Relaxed structures: amorphous SiO2/HfO2 with an oxide layer of 50% Ag and 50% Nd

Each slab has the added oxide between SiO2 below and HfO2 above. Learned potentials melted, quenched and relaxed it. DFT then relaxed only its middle, for up to 12 steps.

A slab (Ag4Hf24Nd4O104Si24), relaxed in r2SCAN:
160
Lattice="10.5 0 0 0 10.5 0 0 0 29" pbc="T T F"
O 7.376 3.233 5.078
O 6.539 0.26 5.486
Si 7.037 1.801 5.863
O 9.09 5.178 5.979
O 6.461 5.6 6.032
Si 7.638 4.477 6.119
O 8.537 1.467 6.391
O 10.352 9.984 6.448
O 4.227 7.091 6.492
O 5.668 2.308 6.603
O 6.605 8.215 6.551
O 0.634 2.072 6.672
O 10.481 7.232 6.707
Si 6.073 9.755 6.703
O 4.453 9.65 6.84
Si 5.798 6.813 6.861
Si 9.944 0.983 6.978
O 2.06 8.692 6.973
O 3.15 3.108 7.068
O 0.946 4.693 7.08
Si 10.15 5.696 7.104
Si 0.469 8.68 7.224
Si 3.575 8.362 7.31
Si 1.544 3.213 7.409
O 7.687 3.846 7.617
Si 4.573 2.698 7.729
O 6.627 10.364 8.119
O 5.784 6.479 8.469
O 9.738 0.863 8.578
O 5.279 3.87 8.644
O 9.519 5.755 8.597
O 4.537 1.378 8.685
O 0.088 8.867 8.806
O 3.736 7.984 8.899
O 1.504 2.949 8.997
Si 6.876 3.673 9.002
Si 5.978 0.838 9.25
O 6.976 2.119 9.489
Si 10.251 10.261 9.637
Si 4.878 7.086 9.683
Si 8.885 5.611 10.043
O 7.566 4.627 10.085
O 0.999 0.542 10.316
Si 1.656 2.069 10.37
O 8.389 7.06 10.518
O 4.167 5.943 10.608
O 5.75 0.132 10.664
O 5.895 7.82 10.733
O 9.129 9.969 10.769
O 3.081 1.848 10.998
O 10.013 5.032 10.981
O 0.858 2.896 11.574
Si 7.194 7.316 11.588
O 1.958 5.397 11.799
Si 0.626 4.47 11.993
Si 3.369 6.122 12.028
Si 5.792 0.582 12.226
O 3.283 7.737 12.312
Si 8.527 9.949 12.262
Ag 6.006 4 12.468
O 6.932 6.033 12.515
O 7.373 0.518 12.607
O 7.806 8.512 12.552
O 5.217 1.993 12.704
O 4.81 9.961 12.961
Nd 2.825 1.37 13.18
O 4.146 5.526 13.334
O 9.708 10.279 13.325
O 0.055 4.6 13.459
Si 3.888 8.706 13.497
Ag 8.549 5.875 13.91
O 2.613 9.433 14.185
O 2.601 3.271 14.272
O 4.73 7.766 14.519
Si 9.891 0.819 14.608
O 0.979 1.044 14.747
O 9.18 2.253 14.715
Si 4.341 6.179 14.864
Nd 0.738 3.617 15.376
Ag 7.845 8.069 15.429
Ag 4.266 2.892 15.458
Nd 0.913 8.862 15.548
Nd 7.359 3.357 15.58
O 5.626 5.523 15.643
O 2.892 6.121 15.632
O 9.488 5.621 15.768
O 9.511 10.297 15.83
O 5.992 1.647 15.913
O 0.762 7.309 17.351
O 0.772 1.986 17.532
O 8.043 2.13 17.458
O 7.705 7.247 17.47
O 0.851 4.717 17.556
O 7.64 4.682 17.577
O 4.314 7.269 17.602
O 0.969 9.924 17.579
O 4.207 10.063 17.649
Hf 5.923 0.825 17.744
O 4.052 2.038 17.675
O 4.226 4.737 17.704
Hf 9.497 6.025 17.714
O 7.652 10.083 17.7
Hf 2.589 6.06 17.809
Hf 9.487 0.769 17.902
Hf 5.954 6.025 17.886
Hf 2.499 0.839 18.127
Hf 7.807 3.372 19.147
Hf 0.759 8.575 19.145
Hf 7.711 8.643 19.117
Hf 4.303 8.653 19.13
O 6.053 2.261 19.177
Hf 0.744 3.404 19.159
Hf 4.229 3.408 19.183
O 9.508 7.515 19.218
O 2.482 7.496 19.287
O 9.541 2.216 19.426
O 6.041 7.477 19.368
O 2.428 2.244 19.548
O 9.508 4.779 19.477
O 9.565 10.026 19.529
O 2.481 4.786 19.575
O 5.999 4.775 19.588
O 2.496 10.01 19.648
O 5.958 10.004 19.598
O 0.754 3.625 21.265
O 4.248 3.626 21.264
O 7.75 3.631 21.259
O 0.748 8.877 21.262
O 4.256 8.878 21.26
O 7.747 8.879 21.262
O 7.751 0.906 21.447
O 0.749 0.901 21.462
O 4.253 0.902 21.456
O 0.753 6.151 21.457
O 4.251 6.153 21.453
O 7.75 6.154 21.455
Hf 2.501 5.036 21.75
Hf 5.999 5.038 21.745
Hf 9.5 5.04 21.745
Hf 2.5 10.289 21.745
Hf 6.003 10.286 21.744
Hf 9.498 10.289 21.746
Hf 0.75 2.374 22.849
Hf 4.252 2.371 22.847
Hf 7.75 2.373 22.841
Hf 0.751 7.623 22.845
Hf 4.252 7.623 22.845
Hf 7.75 7.623 22.846
O 2.5 3.664 23.223
O 5.999 3.663 23.215
O 9.499 3.666 23.216
O 2.501 8.916 23.214
O 6 8.915 23.22
O 9.495 8.916 23.217
O 2.502 1.223 23.273
O 6.005 1.222 23.27
O 9.496 1.225 23.272
O 2.502 6.475 23.273
O 5.999 6.472 23.272
O 9.5 6.474 23.271

A slab (Ag4Hf24Nd4O104Si24), relaxed in r2SCAN:
160
Lattice="10.5 0 0 0 10.5 0 0 0 29" pbc="T T F"
O 6.931 1.698 5.196
O 6.355 4.455 5.426
O 7.755 9.486 5.42
O 8.863 3.273 5.545
O 6.727 7.056 5.695
Si 7.271 3.165 5.84
O 9.401 7.14 5.783
Si 6.895 0.259 5.997
O 0.881 2.665 6.033
O 5.298 10.439 6
O 4.234 6.1 6.11
Si 8.002 7.991 6.082
Si 5.842 5.8 6.241
O 1.516 6.285 6.249
O 3.029 1.208 6.618
O 3.01 3.944 6.64
Si 10.006 3.238 6.682
Si 2.876 5.554 6.834
Si 10.464 6.344 6.789
Si 2.219 2.569 6.952
O 10.113 4.796 7.128
Si 4.367 0.51 7.203
O 7.133 3.147 7.453
O 7.339 0.576 7.556
O 8.03 8.326 7.666
O 6.109 5.636 7.828
O 9.803 2.257 8.001
O 5.075 1.674 8.106
O 10.271 7.116 8.213
O 4.183 9.731 8.165
Si 6.678 1.872 8.323
O 2.779 5.827 8.433
O 1.797 2.549 8.532
Si 8.895 7.682 8.871
O 5.159 7.432 8.984
Si 0.417 1.967 9.147
Si 4.087 8.614 9.273
Si 6.267 6.216 9.396
O 2.518 8.111 9.374
O 0.482 0.371 9.489
O 7.882 6.637 9.546
Si 2.419 6.545 9.813
O 6.838 2.124 9.873
O 9.342 8.818 10.022
O 6.178 4.707 10.139
O 0.039 2.745 10.518
O 1.135 5.861 10.537
Si 10.023 10.193 10.626
O 4.454 8.994 10.815
O 8.833 0.805 10.898
Si 6.71 3.389 10.881
O 3.545 6.397 10.997
O 6.06 6.929 11.278
Si 9.324 2.277 11.513
O 8.211 3.447 11.512
Ag 7.352 8.896 11.466
Ag 3.561 3.56 11.623
Si 4.588 7.527 11.582
O 5.728 2.957 12.085
Si 1.05 5.509 12.136
O 0.255 10.106 12.079
O 9.965 5.453 12.668
O 1.849 4.296 12.759
Ag 7.408 5.783 12.908
O 9.869 1.959 12.986
O 1.279 6.965 12.982
O 4.125 7.859 13.079
O 9.039 7.829 13.257
Si 0.055 0.53 13.476
Si 10.228 6.83 13.565
O 6.445 8.909 13.679
Si 5.567 3.098 13.774
O 4.054 2.654 14.019
O 5.707 4.735 14.024
O 1.348 0.935 14.303
Si 4.971 8.575 14.275
O 9.509 10.262 14.456
O 6.637 2.256 14.618
Hf 8.062 8.898 14.794
Nd 2.086 3.054 14.938
O 4.363 9.93 14.863
O 10.489 6.59 15.149
O 4.849 7.406 15.396
Nd 2.387 6.982 15.74
O 7.817 7.155 15.757
O 7.488 4.601 15.897
O 3.608 5.011 15.887
Hf 5.546 5.514 15.943
O 0.063 3.956 16.271
Hf 9.153 5.472 16.365
O 7.409 9.605 16.525
Ag 0.328 10.421 16.511
O 2.353 9.152 16.739
Hf 3.879 10.469 16.699
O 2.942 1.698 16.795
Nd 7.313 2.445 16.761
O 5.428 1.343 17.593
O 9.294 1.559 17.632
O 5.561 4.188 17.723
O 5.848 6.814 17.701
O 9.187 6.967 17.829
Hf 7.444 8.038 17.797
O 2.036 6.595 17.89
O 2.066 3.642 18.19
O 8.859 4.364 18.185
Hf 3.977 2.888 18.25
Hf 0.076 3.106 18.253
O 4.318 9.653 18.527
O 10.422 9.572 18.755
Nd 2.021 8.69 19.052
O 7.362 9.54 19.185
Hf 5.727 0.354 19.435
Hf 9.16 0.42 19.375
Hf 2.136 5.348 19.445
Hf 5.421 5.761 19.387
Hf 9.333 5.862 19.518
O 3.947 4.405 19.664
O 0.309 4.475 19.738
O 7.351 1.599 19.821
O 4.136 1.703 19.843
O 0.138 1.763 19.84
O 7.371 6.642 19.823
O 3.847 6.935 19.886
O 0.505 6.977 19.961
O 2.139 0.433 21.542
O 5.642 0.433 21.541
O 9.137 0.427 21.539
O 2.134 5.682 21.54
O 5.64 5.684 21.537
O 9.143 5.677 21.538
O 2.14 2.958 21.73
O 5.639 2.959 21.728
O 9.139 2.953 21.734
O 2.14 8.208 21.731
O 5.639 8.21 21.729
O 9.141 8.204 21.73
Hf 0.39 1.839 22.023
Hf 3.889 1.842 22.023
Hf 7.388 1.84 22.024
Hf 0.389 7.088 22.024
Hf 3.888 7.094 22.02
Hf 7.388 7.091 22.018
Hf 2.139 4.426 23.122
Hf 5.639 4.427 23.119
Hf 9.139 4.425 23.122
Hf 2.14 9.675 23.123
Hf 5.64 9.676 23.122
Hf 9.139 9.673 23.122
O 0.387 0.465 23.494
O 3.89 0.467 23.493
O 7.39 0.467 23.498
O 0.391 3.274 23.548
O 3.89 3.277 23.548
O 7.386 3.277 23.548
O 0.387 5.715 23.498
O 3.888 5.718 23.49
O 7.389 5.718 23.49
O 0.39 8.524 23.55
O 3.89 8.525 23.55
O 7.388 8.525 23.545

A slab (Ag4Hf24Nd4O104Si24), relaxed in r2SCAN:
160
Lattice="10.5 0 0 0 10.5 0 0 0 29" pbc="T T F"
O 0.493 5.216 5.103
O 2.573 7.153 5.291
O 10.473 7.84 5.546
O 10.097 2.412 5.707
Si 1.056 6.641 5.729
O 5.292 7.533 5.811
O 3.752 9.564 5.843
O 7.954 8.522 5.956
Si 0.107 3.94 6.095
Si 3.743 7.962 6.143
O 7.368 5.939 6.171
O 5.491 1.182 6.31
Si 6.806 7.455 6.426
O 10.063 10.273 6.433
Si 9.496 8.738 6.498
O 2.925 1.389 6.582
Si 4.159 0.345 6.735
O 8.011 1.134 6.843
Si 9.605 1.288 6.815
O 1.523 3.655 6.799
O 6.892 3.44 6.963
O 9.396 4.462 7.033
Si 6.64 1.864 7.241
Si 7.82 4.749 7.196
O 1.114 6.364 7.321
Si 2.595 2.684 7.473
O 3.295 7.754 7.708
O 3.906 3.559 7.792
O 6.683 7.696 8.038
O 9.544 8.254 8.06
O 10.08 1.79 8.309
O 5.128 5.672 8.26
O 4.412 10.347 8.272
Si 2.109 6.927 8.453
O 7.615 5.301 8.715
O 6.284 1.548 8.806
O 2.072 2.208 8.909
Si 4.027 4.717 8.913
Si 6.416 6.373 8.923
O 2.756 5.676 9.27
Si 5.24 0.513 9.486
O 1.161 7.785 9.474
Si 0.682 1.729 9.565
Si 10.046 8.163 9.58
O 1.289 0.346 10.22
O 9.562 9.594 10.207
O 4.48 4.053 10.316
O 6.127 6.783 10.425
O 5.642 9.771 10.418
O 4.403 1.428 10.568
O 9.375 7.097 10.608
O 0.125 2.648 10.756
Si 4.763 2.839 11.365
O 2.658 8.894 11.549
Si 1.668 10.191 11.661
O 8.308 0.824 11.843
O 6.342 2.7 11.818
Si 9.262 10.035 11.751
O 1.358 4.773 11.862
Si 6.065 6.642 12.035
Si 0.379 3.531 12.14
Nd 2.919 6.325 12.075
Hf 4.582 9.742 12.084
Si 9.05 7.239 12.226
O 0.242 10.136 12.442
O 2.761 0.563 12.544
O 5.262 5.384 12.548
O 7.624 6.452 12.533
O 5.238 7.953 12.545
O 8.486 8.797 12.462
O 3.793 2.913 12.639
Si 7.054 1.461 12.685
O 9.571 4 12.926
O 5.892 0.384 12.971
O 1.234 2.592 13.233
O 10.237 6.942 13.185
Si 2.717 1.975 13.489
Nd 7.304 4.424 13.946
O 7.554 2.112 14.05
O 2.59 6.427 14.107
Ag 7.293 8.834 14.533
Nd 0.463 5.326 14.68
O 3.087 1.621 14.962
O 8.761 5.143 15.536
Ag 4.193 10.374 15.51
O 6.019 5.399 15.559
Ag 7.942 0.955 15.721
O 5.589 8.826 15.925
Nd 3.864 6.604 16.026
O 1.942 5.273 16.39
O 7.974 7.756 16.565
O 2.613 8.414 16.611
Hf 7.466 5.916 16.878
O 7.894 0.154 17.602
O 0.281 3.368 17.627
Hf 6.687 8.845 17.714
O 5.747 6.988 17.923
O 0.131 10.434 17.867
O 5.766 3.307 18.021
O 0.551 7.007 18.078
Hf 1.55 8.851 18.134
O 5.379 10.487 18.072
Hf 1.151 1.727 18.346
Hf 1.421 4.917 18.271
O 2.619 0.29 18.508
Hf 6.598 1.565 18.494
O 3.4 5.536 18.686
O 8.369 5.665 18.664
O 2.551 3.147 18.909
O 8.279 8.607 19.204
O 3.094 8.411 19.43
Ag 8.705 3.618 19.505
Hf 4.421 3.663 19.457
Hf 9.634 6.971 19.535
Hf 9.319 10.364 19.484
Hf 4.567 6.932 19.58
Hf 4.137 10.221 19.625
O 8.01 1.454 19.821
O 0.274 1.479 20.023
O 5.15 1.687 19.994
O 0.379 5.34 20.03
O 5.582 8.73 19.982
O 0.241 8.792 20.021
O 5.52 5.213 20.124
O 4.303 3.449 21.692
O 9.555 3.444 21.682
O 4.302 6.946 21.692
O 9.552 6.943 21.683
O 4.303 10.446 21.69
O 9.554 10.443 21.686
O 1.584 3.441 21.886
O 6.833 3.442 21.877
O 1.583 6.944 21.887
O 6.83 6.94 21.884
O 1.583 10.442 21.889
O 6.833 10.442 21.876
Hf 0.47 1.692 22.171
Hf 5.718 1.692 22.167
Hf 0.471 5.192 22.168
Hf 5.716 5.19 22.175
Hf 0.469 8.691 22.17
Hf 5.718 8.692 22.169
Hf 3.056 3.442 23.278
Hf 8.306 3.439 23.267
Hf 3.056 6.942 23.279
Hf 8.307 6.939 23.268
Hf 3.057 10.442 23.277
Hf 8.304 10.44 23.268
O 4.353 1.695 23.644
O 9.601 1.695 23.642
O 9.602 5.189 23.639
O 4.355 8.695 23.648
O 9.602 8.688 23.642
O 1.91 1.692 23.703
O 7.16 1.69 23.691
O 1.91 5.193 23.698
O 4.353 5.193 23.654
O 7.161 5.188 23.697
O 1.912 8.693 23.702
O 7.161 8.693 23.691

A slab (Ag4Hf24Nd4O104Si24), relaxed in r2SCAN:
160
Lattice="10.5 0 0 0 10.5 0 0 0 29" pbc="T T F"
O 1.396 0.926 5.244
O 4.021 1.155 5.285
O 2.792 8.955 5.29
O 6.609 2.054 5.439
O 0.823 3.657 5.549
Si 2.76 0.124 5.704
O 9.337 1.757 5.691
O 4.261 6.503 5.74
O 4.731 3.863 5.814
Si 0.438 2.083 5.934
Si 5.057 2.26 5.971
O 1.676 6.366 6.138
Si 2.963 7.455 6.121
Si 7.914 2.068 6.444
O 9.622 5.495 6.35
Si 0.707 5.04 6.487
Si 5.08 5.308 6.539
O 6.716 5.609 6.551
O 8.079 3.522 7.148
Si 8.201 5.135 7.12
O 2.84 0.066 7.323
O 0.707 1.94 7.516
O 7.493 1.018 7.635
O 5.08 1.998 7.584
O 3.342 8.028 7.598
O 5.368 9.921 7.898
O 1.086 4.467 8
O 4.499 5.243 8.068
Si 3.788 9.513 8.091
Si 6.01 0.874 8.313
O 8.447 5.785 8.577
Si 0.792 3.009 8.719
O 2.08 2.694 9.647
O 9.697 7.892 9.572
O 10.047 2.546 9.676
Si 4.478 5.479 9.665
O 3.554 9.575 9.688
O 6.027 1.283 9.866
Si 8.818 6.605 9.898
O 0.077 10.309 9.905
O 4.011 6.996 9.991
O 5.956 5.216 10.308
O 1.573 8.068 10.387
O 3.555 4.535 10.546
Si 3.15 8.246 10.514
Si 0.138 8.812 10.535
Si 10.009 1.182 10.619
O 7.499 7.195 10.691
O 8.421 0.925 10.872
O 9.551 5.56 10.921
Si 2.447 3.47 11.026
Si 6.864 1.106 11.253
Si 6.572 6.123 11.492
O 1.239 4.129 11.827
O 0.301 1.281 11.995
O 6.273 10.354 12.041
O 3.535 8.559 12.062
O 10.226 8.746 12.107
Ag 4.151 0.517 12.187
O 3.101 2.444 12.16
O 6.778 2.498 12.195
Si 9.184 5.066 12.408
O 5.396 6.683 12.411
O 7.574 5.386 12.538
Ag 8.073 9.205 12.483
O 9.208 3.476 12.877
Si 4.3 7.615 13.153
Si 7.845 2.659 13.421
Ag 4.428 3.713 13.356
Nd 1.097 2.61 13.537
O 9.987 5.874 13.567
O 3.199 6.738 13.906
O 8.217 1.24 14.03
O 5.151 8.559 14.132
Nd 0.419 9.009 14.309
O 7.312 3.597 14.683
Ag 7.342 7.676 14.76
O 0.454 0.801 15.028
O 1.46 4.675 15.044
Si 0.117 5.607 15.062
O 2.746 9.948 15.11
O 4.621 4.687 15.236
O 8.844 9.27 15.232
Hf 3.092 5.808 15.684
O 0.575 7.013 15.661
O 5.858 0.639 15.752
Hf 4.593 9.486 15.806
Hf 7.888 0.393 15.875
O 9.521 4.683 15.859
Si 8.206 3.769 16.081
Hf 1.779 0.713 16.42
O 2.95 2.353 16.352
O 3.381 7.676 16.514
O 8.41 2.247 16.573
Nd 5.237 2.932 16.604
O 6.075 8.387 16.704
O 7.225 4.556 17.108
O 3.448 4.879 17.658
O 1.067 9.711 17.727
O 3.813 10.195 17.704
O 0.864 1.881 17.866
O 7.614 10.27 17.926
Hf 2.642 8.467 18.219
Hf 2.417 3.079 18.438
O 4.284 2.31 18.637
Hf 6.494 8.466 18.561
O 7.709 6.923 18.866
O 6.957 2.723 19.036
O 4.576 7.654 19.008
Hf 7.433 4.774 19.143
O 1.863 6.913 19.123
Hf 0.51 0.49 19.466
Hf 7.681 1.011 19.537
Hf 3.812 5.8 19.495
Hf 3.961 0.586 19.577
O 9.465 1.642 19.719
Nd 10.117 7.021 19.782
O 2.23 1.643 19.888
O 9.234 4.808 19.932
O 5.586 4.89 19.905
O 5.836 10.056 19.917
O 2.397 4.401 19.997
O 9.537 9.442 20.011
O 2.426 9.647 19.989
O 0.528 0.53 21.644
O 4.038 0.53 21.646
O 7.527 0.531 21.647
O 0.532 5.782 21.644
O 4.036 5.779 21.645
O 7.53 5.781 21.645
O 4.034 3.249 21.835
O 0.532 3.251 21.833
O 7.536 3.251 21.837
O 0.528 8.502 21.847
O 4.031 8.501 21.844
O 7.526 8.5 21.846
Hf 2.284 4.365 22.122
Hf 5.784 4.367 22.122
Hf 9.284 4.365 22.123
Hf 2.28 9.613 22.128
Hf 5.779 9.617 22.133
Hf 9.276 9.614 22.13
Hf 0.53 1.778 23.227
Hf 4.032 1.778 23.229
Hf 7.532 1.779 23.231
Hf 0.529 7.024 23.233
Hf 4.03 7.025 23.233
Hf 7.526 7.025 23.234
O 2.28 0.479 23.6
O 5.78 0.482 23.61
O 9.277 0.479 23.603
O 2.281 2.921 23.647
O 5.783 2.925 23.648
O 2.28 5.725 23.6
O 5.781 5.728 23.604
O 9.28 5.728 23.602
O 9.285 2.923 23.653
O 2.28 8.168 23.656
O 5.777 8.172 23.662
O 9.276 8.169 23.658

A slab (Ag4Hf24Nd4O104Si24), relaxed in r2SCAN:
160
Lattice="10.5 0 0 0 10.5 0 0 0 29" pbc="T T F"
O 1.267 0.123 5.241
O 0.49 7.967 5.345
O 6.557 0.323 5.435
O 2.345 2.781 5.413
O 9.202 10.196 5.482
O 3.813 0.568 5.553
O 9.549 5.747 5.733
O 5.148 8.707 5.842
Si 0.176 9.542 5.813
Si 2.338 1.19 5.87
O 1.743 5.409 5.898
O 7.135 4.186 6.059
O 4.388 4.452 6.126
Si 0.481 6.482 6.131
Si 5.132 10.328 6.098
O 7.004 6.656 6.154
Si 2.765 4.144 6.268
Si 8.097 5.47 6.434
Si 7.849 10.387 6.366
Si 6.256 7.944 6.773
Si 5.749 4.013 6.949
O 7.51 8.94 7.037
O 0.181 9.492 7.427
O 1.971 1.234 7.454
O 5.652 2.505 7.503
O 7.8 0.941 7.628
O 5.297 0.058 7.724
O 0.517 6.892 7.705
O 2.685 3.723 7.838
O 8.501 5.274 8.01
O 5.387 7.601 8.104
Si 6.307 1.23 8.275
O 5.978 4.854 8.34
Si 0.326 8.301 8.495
Si 2.272 2.344 8.584
Ag 9.446 2.007 8.838
Si 5.803 6.296 9.107
O 9.413 7.79 9.196
O 0.859 3.039 9.3
Si 8.811 6.256 9.313
O 1.489 8.711 9.475
O 3.164 1.7 9.711
O 6.54 1.346 9.84
O 7.265 6.519 9.828
O 9.884 5.277 10.059
O 4.627 6.215 10.181
O 2.056 5.351 10.258
Si 0.733 4.397 10.359
Si 3.265 6.083 11.108
Si 1.762 8.802 11.088
O 4.614 0.265 11.306
Si 6.211 0.661 11.346
Si 3.199 1.078 11.274
O 2.989 7.726 11.338
O 2.141 10.334 11.372
O 6.88 9.76 11.604
O 0.575 3.675 11.765
O 0.445 8.323 11.828
O 3.066 2.244 12.292
O 6.429 1.845 12.426
O 3.657 5.439 12.482
Nd 5.301 8.341 12.486
O 0.41 5.963 12.886
Si 0.272 4.381 13.217
Si 0.235 7.548 13.275
O 6.627 7.003 13.533
O 9.279 3.897 13.575
O 9.177 7.755 13.608
Nd 3.53 3.701 14.004
Si 6.452 1.919 14.077
O 1.31 3.941 14.35
O 1.357 8.062 14.274
O 6.893 3.476 14.424
Si 7.914 7.218 14.467
O 4.719 9.025 14.485
O 7.396 0.82 14.689
O 4.932 1.762 14.674
Si 8.334 4.151 14.869
O 8.237 5.742 15.101
O 2.377 0.299 15.393
O 9.982 10.165 15.585
O 7.614 8.18 15.726
Hf 4.28 10.445 15.709
O 3.982 5.053 15.935
Ag 0.655 5.495 15.945
Ag 0.471 1.818 15.994
Hf 1.122 9.205 16.021
O 8.906 3.554 16.231
Hf 8.091 10.304 16.289
O 10.331 7.555 16.485
Ag 5.724 3.941 16.61
Nd 5.05 7.339 16.634
O 3.355 8.973 16.921
O 5.956 10.035 16.985
O 1.79 3.059 17.396
O 8.768 1.182 17.513
O 6.977 6.351 17.617
Hf 8.865 7.206 17.733
Hf 3.129 4.579 17.778
O 1.919 6.129 17.776
O 6.645 2.593 17.927
O 1.172 9.68 18.006
O 8.195 9.19 18.09
Hf 8.623 3.158 18.212
O 9.613 5.307 18.435
O 4.601 5.652 18.559
O 4.841 8.206 18.869
O 3.869 2.969 18.972
Hf 3.012 9.361 18.981
Hf 6.355 9.507 19.136
O 10.145 2.331 19.195
O 4.68 0.305 19.271
Hf 1.602 2.501 19.31
O 9.986 7.771 19.319
Hf 0.773 6.242 19.414
Nd 9.927 10.193 19.409
Hf 5.562 2.111 19.503
Hf 6.266 5.991 19.466
O 7.239 4.23 19.829
O 2.069 0.632 19.902
O 7.266 0.733 19.929
O 1.898 4.428 19.864
O 7.23 7.732 19.949
O 2.17 7.799 19.931
O 6.026 6.013 21.542
O 0.782 2.514 21.552
O 6.029 2.519 21.557
O 0.774 6.018 21.556
O 0.775 9.508 21.558
O 6.029 9.509 21.551
O 8.555 2.516 21.746
O 3.3 6.013 21.744
O 3.304 9.511 21.745
O 3.307 2.512 21.751
O 8.553 6.016 21.755
O 8.554 9.517 21.759
Hf 2.191 0.762 22.037
Hf 7.442 0.766 22.041
Hf 2.19 4.263 22.035
Hf 7.439 4.266 22.036
Hf 2.186 7.763 22.04
Hf 7.441 7.765 22.036
Hf 4.775 2.513 23.14
Hf 10.026 2.515 23.135
Hf 4.776 6.012 23.127
Hf 10.024 6.014 23.143
Hf 4.775 9.51 23.133
Hf 10.027 9.514 23.145
O 0.82 0.765 23.508
O 6.068 0.762 23.509
O 0.819 4.266 23.508
O 6.069 4.269 23.508
O 0.818 7.765 23.517
O 6.068 7.759 23.504
O 3.628 0.761 23.564
O 8.88 0.771 23.569
O 3.628 4.264 23.561
O 8.877 4.263 23.565
O 3.628 7.763 23.56
O 8.876 7.766 23.57

A slab (Ag4Hf24Nd4O104Si24), relaxed in r2SCAN:
160
Lattice="10.5 0 0 0 10.5 0 0 0 29" pbc="T T F"
O 7.506 3.908 5.165
O 10.264 2.8 5.443
O 5.923 6.235 5.355
Si 6.281 4.722 5.926
Si 8.931 3.667 5.951
O 4.933 3.802 5.998
O 3.517 6.931 5.984
O 5.306 8.948 5.997
O 1.143 0.468 6.073
O 2.437 2.69 6.079
Si 5.055 7.336 6.22
O 4.754 1.205 6.29
O 9.44 5.187 6.261
Si 0.943 2.064 6.358
O 1.452 8.335 6.479
Si 3.985 2.627 6.628
O 1.377 5.684 6.804
Si 2.263 7.018 6.987
Si 4.836 10.209 6.955
Si 1.723 9.815 7.058
O 8.547 2.899 7.334
O 6.855 5.044 7.416
O 3.308 9.922 7.383
Si 10.419 5.594 7.482
O 5.298 7.05 7.808
O 0.447 2.175 7.928
O 3.798 2.827 8.232
O 10.167 6.987 8.259
O 5.816 10.239 8.261
Si 6.586 6.3 8.4
Si 9.658 3 8.513
O 7.691 7.498 8.465
O 1.031 9.946 8.479
O 2.628 7.058 8.567
O 10.247 4.505 8.665
Si 9.052 7.513 9.317
O 7.324 1.248 9.609
Si 5.942 0.429 9.698
O 9.502 8.965 9.793
Si 3.733 2.617 9.864
O 6.394 5.743 9.901
Si 0.555 9.454 9.931
O 9.466 2.499 9.999
O 4.728 1.378 10.116
Si 2.756 7.386 10.14
O 1.43 8.224 10.485
O 2.333 2.179 10.578
O 4.121 8.145 10.566
O 4.174 3.952 10.684
O 8.729 6.591 10.671
Si 8.241 1.811 10.792
O 6.107 9.832 10.839
O 2.6 6.024 10.967
O 0.607 0.037 11.08
Si 7.168 6.303 11.209
O 7.499 3.006 11.545
Ag 0.076 5.102 11.631
Si 5.276 8.686 11.58
Si 3.4 4.87 11.815
O 6.443 7.584 11.82
O 8.73 0.734 11.87
Si 1.984 2.383 12.195
Si 10.279 0.564 12.373
O 2.062 4.036 12.354
O 0.418 2.054 12.513
O 7.127 5.303 12.45
Si 7.709 3.832 12.896
O 4.244 5.409 13.026
O 4.762 9.217 12.979
O 2.928 1.702 13.274
O 9.231 4.192 13.354
O 10.291 10.174 13.678
O 6.762 3.279 14.047
O 2.522 8.549 14.285
Si 4.101 8.838 14.429
Nd 5.907 5.607 14.703
O 0.274 6.792 14.727
Ag 1.92 0.237 14.761
O 8.07 6.553 14.917
O 4.694 7.426 14.975
Nd 9.238 8.585 14.98
Ag 2.713 3.051 15.115
Hf 9.593 5.231 15.083
Nd 2.457 6.517 15.445
O 4.421 9.971 15.536
O 7.697 10.12 15.731
Nd 7.2 1.843 15.875
O 0.806 4.444 15.982
O 4.205 4.544 15.974
O 8.271 4 16.141
O 2.891 8.048 17.224
O 9.415 8.695 17.347
Ag 0.85 9.777 17.259
O 8.919 1.162 17.43
O 2.719 0.451 17.515
O 9.56 5.979 17.514
Hf 4.278 9.584 17.526
O 5.946 0.693 17.566
O 6.087 5.909 17.566
O 6.113 8.624 17.587
O 2.513 5.485 17.845
Hf 7.755 9.85 17.779
Hf 4.466 4.617 17.941
Hf 7.836 4.785 17.933
Hf 0.612 4.596 17.992
O 6.369 3.35 18.07
O 1.059 2.739 18.474
O 9.261 3.686 18.844
O 4 2.92 18.907
Hf 9.655 1.775 19.145
Hf 2.567 7.194 19.118
Hf 9.623 7.387 19.129
Hf 2.493 1.506 19.154
Hf 5.82 1.772 19.22
Hf 6.07 7.327 19.175
O 0.883 8.275 19.21
O 4.262 8.354 19.32
O 7.865 8.456 19.386
O 7.727 0.793 19.621
O 4.392 5.826 19.62
O 7.758 5.919 19.645
O 4.298 0.487 19.659
O 0.724 0.574 19.71
O 0.702 5.796 19.655
O 2.523 1.783 21.318
O 6.024 1.787 21.318
O 9.525 1.782 21.319
O 2.522 7.031 21.302
O 6.02 7.035 21.301
O 9.526 7.031 21.305
O 2.523 4.501 21.502
O 6.025 4.506 21.505
O 9.527 4.502 21.5
O 2.523 9.756 21.509
O 6.025 9.76 21.512
O 9.523 9.756 21.509
Hf 0.774 0.37 21.8
Hf 4.274 0.37 21.8
Hf 7.775 0.371 21.802
Hf 0.776 5.618 21.784
Hf 4.273 5.617 21.783
Hf 7.777 5.618 21.781
Hf 2.524 3.033 22.9
Hf 6.025 3.035 22.899
Hf 9.526 3.036 22.899
Hf 2.522 8.277 22.891
Hf 6.023 8.278 22.891
Hf 9.523 8.279 22.892
O 0.777 1.736 23.276
O 4.275 1.736 23.275
O 7.775 1.738 23.277
O 0.774 4.18 23.318
O 4.273 4.179 23.316
O 7.777 4.181 23.314
O 0.777 6.982 23.26
O 4.272 6.981 23.259
O 7.772 6.983 23.255
O 0.772 9.424 23.322
O 4.272 9.422 23.32
O 7.774 9.424 23.324
